Relaxed surfaces of Zr3Cu3O (Fd-3m)

Miller indices refer to the conventional cell with roughly a = 11.9 Å. A slab's termination, or an adsorbate's site, needn't be the most stable one. Unless it was free, the lattice is the bulk crystal's, which may come from another functional.

A (111) slab with O added as an adsorbate (24 Cu, 9 O and 24 Zr atoms), relaxed in RPBE with the first 28 atoms held:
57
Lattice="8.4893 0 0 -4.2447 7.352 0 0 0 27.3076" pbc="T T F"
Zr 2.122 1.639 6.512
Cu -0.747 2.02 6.45
Cu 4.991 2.02 6.45
Zr 0.358 4.695 6.512
Zr 3.887 4.695 6.512
Cu 2.122 6.989 6.45
Cu -2.122 6.127 7.017
O 2.122 3.676 7.509
Cu -2.122 3.692 7.732
Cu -4.231 7.344 7.732
Cu -0.014 7.344 7.732
Cu 6.367 1.225 8.56
Zr 0.507 2.743 8.905
Zr 3.738 2.743 8.905
Zr 2.122 5.542 8.905
Cu 2.122 0.38 9.144
Cu -0.732 5.324 9.144
Cu 4.977 5.324 9.144
Zr 4.721 0.275 10.672
Zr 8.013 0.275 10.672
Zr 6.367 3.126 10.672
O 0 2.451 11.149
O 4.245 2.451 11.149
Cu -2.122 6.127 11.149
O 2.122 6.127 11.149
Zr 2.122 1.776 11.626
Zr 0.477 4.626 11.626
Zr 3.768 4.626 11.626
Cu -2.122 4.527 13.182
Cu -3.508 6.926 13.182
Cu -0.737 6.926 13.182
Zr -0.487 2.17 13.362
Zr 4.732 2.169 13.362
Zr 2.122 6.689 13.362
Cu 2.122 3.676 13.781
Cu 2.122 1.234 14.612
O 6.367 1.225 14.641
Cu 0.008 4.897 14.612
Cu 4.237 4.897 14.612
Cu -2.122 6.127 15.445
Zr 4.708 0.268 15.848
Zr 8.026 0.268 15.848
Zr 6.367 3.141 15.848
Cu 0.76 2.889 16.089
Cu 3.485 2.89 16.089
Cu 2.122 5.249 16.089
Zr 2.122 0.614 17.571
Zr -0.53 5.207 17.571
Zr 4.775 5.207 17.571
Cu 2.123 3.676 18.235
O -2.122 3.763 18.166
O -4.169 7.309 18.167
O -0.075 7.309 18.167
Zr -0.543 2.137 18.403
Zr 4.787 2.137 18.403
Zr 2.122 6.754 18.403
O 6.367 1.225 19.461

A (111) slab with O added as an adsorbate (24 Cu, 9 O and 24 Zr atoms), relaxed in RPBE with the first 28 atoms held:
57
Lattice="8.4893 0 0 -4.2447 7.352 0 0 0 27.3076" pbc="T T F"
Zr -0.576 2.118 6.471
Zr 4.821 2.118 6.471
Zr 2.122 6.792 6.471
Cu 2.122 3.676 6.571
O -2.122 3.752 6.63
O -4.179 7.314 6.63
O -0.065 7.314 6.63
Zr 2.122 0.621 7.222
Zr -0.523 5.204 7.222
Zr 4.768 5.204 7.222
Cu 0.766 2.893 8.719
Cu 3.478 2.893 8.719
Cu 2.122 5.242 8.719
Zr 4.693 0.259 8.989
Zr 8.041 0.259 8.989
Zr 6.367 3.158 8.989
Cu -2.122 6.127 9.335
Cu 2.122 1.225 10.193
O 6.367 1.225 10.193
Cu 0 4.901 10.193
Cu 4.245 4.901 10.193
Cu 2.122 3.676 11.026
Zr -0.477 2.175 11.449
Zr 4.721 2.175 11.449
Zr 2.122 6.677 11.449
Cu -2.122 4.524 11.626
Cu -3.51 6.928 11.626
Cu -0.734 6.928 11.626
Zr 2.122 1.792 13.197
Zr 0.491 4.618 13.197
Zr 3.757 4.62 13.194
O 0.006 2.455 13.663
O 4.239 2.455 13.662
Cu -2.122 6.127 13.667
O 2.123 6.12 13.662
Zr 4.716 0.273 14.129
Zr 8.019 0.272 14.13
Zr 6.367 3.134 14.132
Cu 2.121 0.389 15.698
Cu -0.724 5.319 15.698
Cu 4.969 5.32 15.699
Zr 0.476 2.725 15.914
Zr 3.764 2.728 15.909
Zr 2.122 5.573 15.909
Cu 6.366 1.226 16.208
Cu -2.123 3.704 17.114
O 2.122 3.677 17.071
Cu -4.222 7.337 17.114
Cu -0.025 7.338 17.112
Cu -2.123 6.127 17.839
Cu -0.781 2.001 18.338
Cu 5.02 2.002 18.336
Cu 2.121 7.025 18.336
Zr 2.121 1.8 18.419
Zr 0.498 4.613 18.422
Zr 3.745 4.613 18.421
O 2.118 3.677 19.478

A (111) slab with OH added as an adsorbate (24 Cu, 1 H, 9 O and 24 Zr atoms), relaxed in RPBE with the first 28 atoms held:
58
Lattice="8.4893 0 0 -4.2447 7.352 0 0 0 27.3076" pbc="T T F"
Zr -0.576 2.118 6.471
Zr 4.821 2.118 6.471
Zr 2.122 6.792 6.471
Cu 2.122 3.676 6.571
O -2.122 3.752 6.63
O -4.179 7.314 6.63
O -0.065 7.314 6.63
Zr 2.122 0.621 7.222
Zr -0.523 5.204 7.222
Zr 4.768 5.204 7.222
Cu 0.766 2.893 8.719
Cu 3.478 2.893 8.719
Cu 2.122 5.242 8.719
Zr 4.693 0.259 8.989
Zr 8.041 0.259 8.989
Zr 6.367 3.158 8.989
Cu -2.122 6.127 9.335
Cu 2.122 1.225 10.193
O 6.367 1.225 10.193
Cu 0 4.901 10.193
Cu 4.245 4.901 10.193
Cu 2.122 3.676 11.026
Zr -0.477 2.175 11.449
Zr 4.721 2.175 11.449
Zr 2.122 6.677 11.449
Cu -2.122 4.524 11.626
Cu -3.51 6.928 11.626
Cu -0.734 6.928 11.626
Zr 2.122 1.794 13.186
Zr 0.493 4.617 13.186
Zr 3.752 4.617 13.186
O 0.007 2.455 13.667
O 4.237 2.455 13.667
Cu -2.122 6.127 13.651
O 2.122 6.118 13.667
Zr 4.715 0.272 14.145
Zr 8.018 0.272 14.145
Zr 6.367 3.133 14.145
Cu 2.122 0.383 15.673
Cu -0.73 5.323 15.673
Cu 4.975 5.323 15.673
Zr 0.49 2.734 15.924
Zr 3.753 2.735 15.924
Zr 2.122 5.56 15.924
Cu 6.367 1.225 16.216
Cu -2.123 3.706 17.105
Cu -4.218 7.337 17.105
Cu -0.026 7.337 17.105
O 2.122 3.676 17.218
Cu -2.122 6.127 17.82
Zr 2.123 1.681 18.331
Cu -0.784 1.998 18.344
Cu 5.029 1.998 18.344
Zr 0.395 4.674 18.331
Zr 3.85 4.673 18.332
Cu 2.122 7.032 18.344
O 2.12 3.678 19.639
H 2.119 3.679 20.611

A (111) slab with OH added as an adsorbate (24 Cu, 1 H, 9 O and 24 Zr atoms), relaxed in RPBE with the first 28 atoms held:
58
Lattice="8.4893 0 0 -4.2447 7.352 0 0 0 27.3076" pbc="T T F"
Zr 2.122 1.639 6.512
Cu -0.747 2.02 6.45
Cu 4.991 2.02 6.45
Zr 0.358 4.695 6.512
Zr 3.887 4.695 6.512
Cu 2.122 6.989 6.45
Cu -2.122 6.127 7.017
O 2.122 3.676 7.509
Cu -2.122 3.692 7.732
Cu -4.231 7.344 7.732
Cu -0.014 7.344 7.732
Cu 6.367 1.225 8.56
Zr 0.507 2.743 8.905
Zr 3.738 2.743 8.905
Zr 2.122 5.542 8.905
Cu 2.122 0.38 9.144
Cu -0.732 5.324 9.144
Cu 4.977 5.324 9.144
Zr 4.721 0.275 10.672
Zr 8.013 0.275 10.672
Zr 6.367 3.126 10.672
O 0 2.451 11.149
O 4.245 2.451 11.149
Cu -2.122 6.127 11.149
O 2.122 6.127 11.149
Zr 2.122 1.776 11.626
Zr 0.477 4.626 11.626
Zr 3.768 4.626 11.626
Cu -2.122 4.528 13.178
Cu -3.507 6.926 13.178
Cu -0.737 6.926 13.178
Zr -0.483 2.172 13.365
Zr 4.728 2.171 13.365
Zr 2.122 6.685 13.365
Cu 2.122 3.676 13.78
Cu 2.122 1.228 14.607
O 6.367 1.225 14.638
Cu 0.003 4.9 14.607
Cu 4.242 4.9 14.607
Cu -2.122 6.127 15.453
Zr 4.71 0.269 15.855
Zr 8.024 0.268 15.854
Zr 6.367 3.138 15.855
Cu 0.77 2.896 16.078
Cu 3.474 2.895 16.078
Cu 2.122 5.237 16.078
Zr 2.122 0.624 17.577
Zr -0.521 5.202 17.577
Zr 4.766 5.202 17.577
Cu 2.122 3.676 18.244
O -2.123 3.76 18.187
O -4.172 7.31 18.187
O -0.073 7.31 18.187
Zr -0.512 2.155 18.362
Zr 4.757 2.155 18.362
Zr 2.122 6.718 18.362
O 6.367 1.225 19.747
H 6.368 1.226 20.72

A (111) slab with OH added as an adsorbate (24 Cu, 1 H, 9 O and 24 Zr atoms), relaxed in RPBE with the first 28 atoms held:
58
Lattice="8.4893 0 0 -4.2447 7.352 0 0 0 27.3076" pbc="T T F"
Zr -0.576 2.118 6.471
Zr 4.821 2.118 6.471
Zr 2.122 6.792 6.471
Cu 2.122 3.676 6.571
O -2.122 3.752 6.63
O -4.179 7.314 6.63
O -0.065 7.314 6.63
Zr 2.122 0.621 7.222
Zr -0.523 5.204 7.222
Zr 4.768 5.204 7.222
Cu 0.766 2.893 8.719
Cu 3.478 2.893 8.719
Cu 2.122 5.242 8.719
Zr 4.693 0.259 8.989
Zr 8.041 0.259 8.989
Zr 6.367 3.158 8.989
Cu -2.122 6.127 9.335
Cu 2.122 1.225 10.193
O 6.367 1.225 10.193
Cu 0 4.901 10.193
Cu 4.245 4.901 10.193
Cu 2.122 3.676 11.026
Zr -0.477 2.175 11.449
Zr 4.721 2.175 11.449
Zr 2.122 6.677 11.449
Cu -2.122 4.524 11.626
Cu -3.51 6.928 11.626
Cu -0.734 6.928 11.626
Zr 2.122 1.805 13.195
Zr 0.493 4.611 13.195
Zr 3.752 4.611 13.195
Cu -2.122 6.125 13.648
O 0 2.452 13.679
O 4.245 2.452 13.679
O 2.122 6.12 13.654
Zr 4.715 0.268 14.129
Zr 8.019 0.268 14.129
Zr 6.367 3.12 14.142
Cu 2.122 0.378 15.662
Cu -0.726 5.314 15.659
Cu 4.971 5.314 15.659
Zr 0.517 2.721 15.929
Zr 3.728 2.721 15.929
Zr 2.122 5.542 15.902
Cu 6.367 1.22 16.241
Cu -2.122 3.709 17.076
Cu -4.232 7.348 17.07
Cu -0.012 7.348 17.07
O 2.122 3.631 17.299
Cu -2.122 6.153 17.736
Cu -0.77 2.025 18.331
Cu 5.015 2.025 18.331
Zr 0.382 4.684 18.273
Zr 3.863 4.684 18.273
Cu 2.122 6.989 18.362
Zr 2.122 1.624 18.634
O 2.122 1.227 20.519
H 2.122 1.027 21.461

A (111) slab (24 Cu, 8 O and 24 Zr atoms), relaxed in r2SCAN with the first 21 atoms held:
56
Lattice="8.3664 0 0 -4.1832 7.2455 0 0 0 27.1304" pbc="T T F"
Cu 0 0 11.396
Cu 4.183 0 11.396
Cu -2.092 3.623 11.396
O 2.092 3.623 11.396
Cu 6.275 1.208 12.191
Zr 0.458 2.679 12.623
Zr 3.725 2.679 12.623
Zr 2.092 5.509 12.623
Cu 2.092 0.347 12.799
Cu -0.745 5.261 12.799
Cu 4.928 5.261 12.799
Zr 4.641 0.264 14.331
Zr 7.909 0.264 14.331
Zr 6.275 3.094 14.331
O 0 2.415 14.811
O 4.183 2.415 14.811
Cu -2.092 6.038 14.811
O 2.092 6.038 14.811
Zr 2.092 1.736 15.291
Zr 0.458 4.566 15.291
Zr 3.725 4.566 15.291
Zr 0.548 2.731 7.693
Zr 3.635 2.731 7.693
Zr 2.092 5.405 7.693
O 2.092 1.145 7.899
Cu 6.275 1.208 7.85
O -0.054 4.862 7.899
O 4.237 4.862 7.899
Zr -2.092 4.205 8.478
Zr -3.679 6.954 8.478
Zr -0.505 6.954 8.478
Cu -0.771 1.97 9.946
Cu 4.954 1.97 9.946
Cu 2.092 6.929 9.946
Zr 2.092 1.711 10.216
Zr 0.436 4.579 10.216
Zr 3.747 4.579 10.216
Cu -2.092 6.038 10.578
Cu -2.092 4.475 16.79
Cu -3.445 6.82 16.79
Cu -0.738 6.82 16.79
Zr -0.489 2.133 17.036
Zr 4.672 2.133 17.036
Zr 2.092 6.603 17.036
Cu 2.092 3.623 17.364
Cu 2.092 1.193 18.17
Cu -0.012 4.838 18.17
Cu 4.196 4.838 18.17
O 6.275 1.208 18.454
Cu -2.092 6.038 18.824
Zr 4.492 0.178 19.387
Zr 8.058 0.178 19.387
Cu 0.761 2.855 19.403
Cu 3.422 2.855 19.403
Zr 6.275 3.267 19.387
Cu 2.092 5.159 19.403

A (110) slab (36 Cu, 12 O and 36 Zr atoms), relaxed in r2SCAN with the first 28 atoms held:
84
Lattice="8.3664 0 0 0 11.8319 0 0 0 26.2033" pbc="T T F"
Cu 0 0 11.683
Cu 4.183 0 11.683
Zr 6.275 2.126 11.683
Cu 0.745 2.431 11.683
Cu 3.438 2.431 11.683
Zr 2.092 5.084 11.683
O 0 5.916 11.683
O 4.183 5.916 11.683
Zr 6.275 6.748 11.683
Cu 4.928 9.401 11.683
Cu 7.621 9.401 11.683
Zr 2.092 9.706 11.683
Cu 2.092 0.527 13.03
Cu 6.275 11.305 13.03
Zr 4.641 4.437 13.317
Zr 7.909 4.437 13.317
Zr 0.458 7.395 13.317
Zr 3.725 7.395 13.317
Cu 2.092 2.958 13.775
O 6.275 2.958 13.775
O 2.092 8.874 13.775
Cu 6.275 8.874 13.775
Zr 4.641 1.479 14.233
Zr 7.909 1.479 14.233
Zr 0.458 10.353 14.233
Zr 3.725 10.353 14.233
Cu 2.092 5.389 14.52
Cu 6.275 6.443 14.52
Zr 2.092 0.694 7.513
Zr 6.275 3.871 7.547
Zr 2.092 7.961 7.547
Zr 6.275 11.138 7.513
O 0 0 7.571
O 4.183 0 7.571
Cu 0.759 3.545 7.68
Cu 3.424 3.545 7.68
Cu 0 5.916 7.742
Cu 4.183 5.916 7.742
Cu 4.943 8.287 7.68
Cu 7.607 8.287 7.68
Cu 2.092 5.375 8.898
Cu 6.275 6.457 8.898
Zr 4.663 1.501 9.048
Zr 7.887 1.501 9.048
Zr 0.479 10.331 9.048
Zr 3.704 10.331 9.048
Cu 2.092 2.904 9.622
O 6.275 2.944 9.581
O 2.092 8.887 9.581
Cu 6.275 8.928 9.622
Zr 4.686 4.419 10.093
Zr 7.863 4.419 10.093
Zr 0.503 7.413 10.093
Zr 3.68 7.413 10.093
Cu 2.092 0.5 10.284
Cu 6.275 11.332 10.284
Cu 0.759 3.493 15.812
Cu 3.424 3.493 15.812
Cu 0 5.916 15.831
Cu 4.183 5.916 15.831
Cu 4.942 8.339 15.812
Cu 7.607 8.339 15.812
O 0 0 15.896
O 4.183 0 15.896
Zr 2.092 0.835 15.905
Zr 6.275 3.859 15.879
Zr 2.092 7.972 15.879
Zr 6.275 10.997 15.905
Cu 2.092 5.422 17.201
Cu 6.275 6.409 17.201
Zr 4.765 1.536 17.476
Zr 7.784 1.536 17.476
Zr 0.582 10.296 17.476
Zr 3.601 10.296 17.476
Cu 2.092 2.952 17.871
Cu 6.275 8.88 17.871
O 6.275 3.099 18.124
O 2.092 8.733 18.124
Zr 4.413 4.44 18.229
Zr 8.137 4.44 18.229
Zr 0.23 7.392 18.229
Zr 3.954 7.392 18.229
Cu 2.092 0.64 18.492
Cu 6.275 11.192 18.492

A (211) slab (60 Cu, 20 O and 60 Zr atoms), relaxed in r2SCAN with the first 52 atoms held:
140
Lattice="8.3664 0 0 0 20.4935 0 0 0 27.0759" pbc="T T F"
Zr 4.641 9.767 11.387
Zr 7.909 9.767 11.387
Zr 4.641 14.89 11.387
Zr 7.909 14.89 11.387
Cu 2.092 8.235 11.47
Cu 4.928 1.404 11.553
Cu 7.621 1.404 11.553
Zr 2.092 1.228 11.802
Zr 2.092 16.598 11.802
O 2.092 3.416 12.33
Cu 6.275 3.416 12.33
Cu 6.275 7.626 12.33
Cu 2.092 13.662 12.33
O 6.275 13.662 12.33
Cu 6.275 19.698 12.33
Zr 2.092 5.604 12.859
Zr 2.092 10.727 12.859
Cu 4.928 5.428 13.108
Cu 7.621 5.428 13.108
Cu 2.092 19.09 13.191
Zr 4.641 12.435 13.274
Zr 7.909 12.435 13.274
Zr 4.641 17.558 13.274
Zr 7.909 17.558 13.274
Cu 0 0 13.538
Cu 4.183 0 13.538
O 0 10.247 13.538
O 4.183 10.247 13.538
Zr 0.458 2.935 13.802
Zr 3.725 2.935 13.802
Zr 0.458 8.059 13.802
Zr 3.725 8.059 13.802
Cu 6.275 1.404 13.885
Cu 0.745 15.066 13.968
Cu 3.438 15.066 13.968
Zr 6.275 9.767 14.217
Zr 6.275 14.89 14.217
Cu 2.092 0.795 14.746
O 2.092 6.831 14.746
Cu 6.275 6.831 14.746
Cu 2.092 12.867 14.746
Cu 2.092 17.078 14.746
O 6.275 17.078 14.746
Zr 6.275 3.896 15.274
Zr 6.275 19.266 15.274
Cu 0.745 19.09 15.523
Cu 3.438 19.09 15.523
Cu 6.275 12.259 15.606
Zr 0.458 5.604 15.689
Zr 3.725 5.604 15.689
Zr 0.458 10.727 15.689
Zr 3.725 10.727 15.689
Cu 2.092 6.547 7.713
O 6.275 6.687 7.77
Cu 6.275 12.801 7.842
Zr 2.092 19.089 8.21
Zr 2.092 3.761 8.272
Zr 4.643 5.64 8.456
Zr 7.906 5.64 8.456
Zr 4.446 10.756 8.512
Zr 8.104 10.756 8.512
Cu 4.96 19.067 8.493
Cu 7.59 19.067 8.493
O 4.239 3.436 8.613
O 8.31 3.436 8.613
Cu 2.092 12.344 8.658
Cu 4.217 13.658 8.881
Cu 8.333 13.658 8.881
Zr 0.525 16.578 8.955
Zr 3.659 16.578 8.955
Zr 0.491 1.286 9.055
Zr 3.692 1.286 9.055
Cu 6.275 15.02 9.114
Cu 0.788 8.205 9.189
Cu 3.396 8.205 9.189
Zr 6.275 8.166 9.231
Zr 6.275 3.066 9.38
Cu 6.275 0.157 9.815
O 6.275 10.273 9.809
Cu 2.092 10.237 9.94
Cu 2.092 14.473 9.93
O 2.092 20.476 9.921
Cu 2.092 5.98 10.028
Zr 6.275 12.374 10.458
Zr 6.275 17.496 10.491
Cu 6.275 5.416 10.769
Cu 0.753 12.233 10.77
Cu 3.43 12.233 10.77
Zr 0.425 3.893 10.9
Zr 3.758 3.893 10.9
Zr 0.444 19.26 10.886
Zr 3.739 19.26 10.886
Cu 4.222 6.835 11.101
Cu 8.328 6.835 11.101
O 0.025 17.066 11.085
O 4.158 17.066 11.085
Cu 0 13.684 15.907
Cu 4.183 13.684 15.907
O 4.204 3.429 16.027
O 8.345 3.429 16.027
Zr 4.65 1.227 16.234
Zr 7.899 1.227 16.234
Zr 4.604 16.557 16.177
Zr 7.946 16.557 16.177
Cu 4.935 8.251 16.293
Cu 7.615 8.251 16.293
Cu 2.092 15.077 16.317
Zr 2.092 2.95 16.577
Zr 2.092 8.134 16.619
Cu 6.275 6.006 17.131
Cu 6.275 10.23 17.129
Cu 6.275 14.413 17.145
O 6.275 20.462 17.197
O 2.092 10.307 17.342
Cu 2.092 20.258 17.273
Zr 2.092 12.555 17.517
Cu 4.966 12.245 17.816
Cu 7.584 12.245 17.816
Zr 2.092 17.325 17.77
Cu 2.092 5.45 17.964
Zr 4.66 19.145 18.019
Zr 7.89 19.145 18.019
Zr 4.718 3.894 18.179
Zr 7.832 3.894 18.179
Cu 0.037 6.825 18.172
Cu 4.146 6.825 18.172
Cu 6.275 8.13 18.403
Zr 0.255 9.745 18.536
Zr 3.928 9.745 18.536
O 0.068 17.022 18.467
O 4.115 17.022 18.467
Cu 0.767 1.313 18.615
Cu 3.417 1.313 18.615
Zr 0.287 14.714 18.581
Zr 3.896 14.714 18.581
Zr 6.275 16.703 18.778
Zr 6.275 1.317 18.911
Cu 2.092 3.316 19.161
Cu 2.092 7.691 19.222
O 6.275 3.319 19.437

A (311) slab (36 Cu, 12 O and 36 Zr atoms), relaxed in r2SCAN with the first 31 atoms held:
84
Lattice="8.3664 0 0 -4.1832 13.8741 0 0 0 26.7531" pbc="T T F"
Zr 0.458 10.504 11.867
Zr 3.725 10.504 11.867
Cu 2.092 6.125 12.021
Cu 2.092 0.631 12.118
O 6.275 0.631 12.118
Cu 0 7.568 12.118
Cu 4.183 7.568 12.118
Cu -2.092 9.01 12.216
Zr -0.458 4.631 12.369
Zr 4.641 4.631 12.369
Zr -2.092 11.706 13.15
Cu 2.092 8.561 13.169
Zr 0.458 13.46 13.261
Zr 3.725 13.46 13.261
Cu 0.745 2.298 13.487
Cu 3.438 2.298 13.487
Zr 6.275 2.168 13.762
Cu 2.092 4.415 13.902
O 6.275 4.415 13.902
O 0 11.352 13.902
O 4.183 11.352 13.902
Zr 6.275 6.661 14.042
Cu 0.745 6.531 14.317
Cu 3.438 6.531 14.317
Zr -0.458 9.243 14.543
Zr 4.641 9.243 14.543
Cu 2.092 0.268 14.635
Zr 2.092 10.997 14.654
Zr -0.458 4.198 15.435
Zr 4.641 4.198 15.435
Cu 2.092 13.693 15.588
Cu 2.092 12.926 7.889
Zr 0.562 3.019 8.372
Zr 3.622 3.019 8.372
Cu 4.221 0.093 8.745
Cu 8.328 0.093 8.745
Cu 6.275 1.521 8.734
Cu 6.275 6.846 8.739
Cu -2.092 12.608 8.759
Zr 0.246 10.972 8.892
Zr 3.938 10.972 8.892
Cu 2.092 1.072 9.615
Zr 0.473 5.996 9.576
Zr 3.711 5.996 9.576
Zr 6.275 4.144 9.691
Cu -0.768 8.599 9.945
Cu 4.951 8.599 9.945
O 2.092 10.66 10.162
O 0.056 3.852 10.325
O 4.128 3.852 10.325
Zr 2.092 8.403 10.371
Cu -2.092 10.727 10.36
Zr 2.092 12.913 10.504
Cu -3.44 12.838 10.835
Cu -0.744 12.838 10.835
Zr -0.457 1.727 10.984
Zr 4.64 1.727 10.984
Zr 2.092 3.499 11.072
Cu 6.275 6.584 11.147
Cu 0.018 1.295 15.663
Cu 4.165 1.295 15.663
O -2.092 8.228 15.725
Cu 2.092 2.709 15.781
Cu 2.092 8.047 15.807
Zr -0.433 12.19 15.984
Zr 4.617 12.19 15.984
Cu 6.275 2.333 16.813
Zr 2.092 5.268 16.769
Zr -0.493 7.102 16.784
Zr 4.676 7.102 16.784
Cu 0.801 9.813 16.903
Cu 3.382 9.813 16.903
Zr -2.092 9.923 17.162
Cu 2.092 11.947 17.303
O -2.092 12.054 17.43
Zr 2.092 0.309 17.594
O 0.068 5.063 17.565
O 4.116 5.063 17.565
Cu 5.011 0.283 17.665
Cu 7.539 0.283 17.665
Zr 6.275 4.883 17.971
Zr 0.488 2.917 18.07
Zr 3.695 2.917 18.07
O 2.092 1.91 18.949
